Relaxed crystal structures

YCo4Si (Cmmm), relaxed in r2SCAN:
{"group": "Cmmm", "cell": {"a": 4.903, "b": 8.65, "c": 3.943}, "sites": [["Y", "2a", 0, 0, 0], ["Co", "4i", 0, 0.322, 0], ["Co", "4f", 0.25, 0.25, 0.5], ["Si", "2c", 0.5, 0, 0.5]]}

YCo4Si (P-6m2), relaxed in r2SCAN:
{"group": "P-6m2", "cell": {"a": 5.034, "c": 3.767}, "sites": [["Y", "1a", 0, 0, 0], ["Co", "1c", "1/3", "2/3", 0], ["Si", "1e", "2/3", "1/3", 0], ["Co", "3k", 0.5002, 0.4998, 0.5]]}

WCo6Si (P-6m2), relaxed in r2SCAN:
{"group": "P-6m2", "cell": {"a": 4.999, "c": 4.076}, "sites": [["W", "1c", "1/3", "2/3", 0], ["Co", "3j", 0.83, 0.17, 0], ["Si", "1f", "2/3", "1/3", 0.5], ["Co", "3k", 0.1618, 0.8382, 0.5]]}

Mn2CoSi (P4/nmm), relaxed in r2SCAN:
{"group": "P4/nmm", "origin": 2, "cell": {"a": 3.867, "c": 6.425}, "sites": [["Co", "2a", 0.75, 0.25, 0], ["Mn", "2b", 0.75, 0.25, 0.5], ["Mn", "2c", 0.25, 0.25, 0.2337], ["Si", "2c", 0.25, 0.25, 0.7828]]}

ThCo4Si (P-6m2), relaxed in r2SCAN:
{"group": "P-6m2", "cell": {"a": 5.178, "c": 3.684}, "sites": [["Th", "1a", 0, 0, 0], ["Co", "1c", "1/3", "2/3", 0], ["Si", "1e", "2/3", "1/3", 0], ["Co", "3k", 0.5007, 0.4993, 0.5]]}
